Relaxed crystal structures

LuBiO4 (P2/c), relaxed in r2SCAN:
{"group": "P2/c", "cell": {"a": 5.184, "b": 5.415, "c": 5.404, "beta": 92.38}, "sites": [["Lu", "2e", 0, 0.2413, 0.25], ["Bi", "2f", 0.5, 0.7318, 0.25], ["O", "4g", 0.2424, 0.0502, 0.5575], ["O", "4g", 0.2463, 0.4542, -0.0341]]}
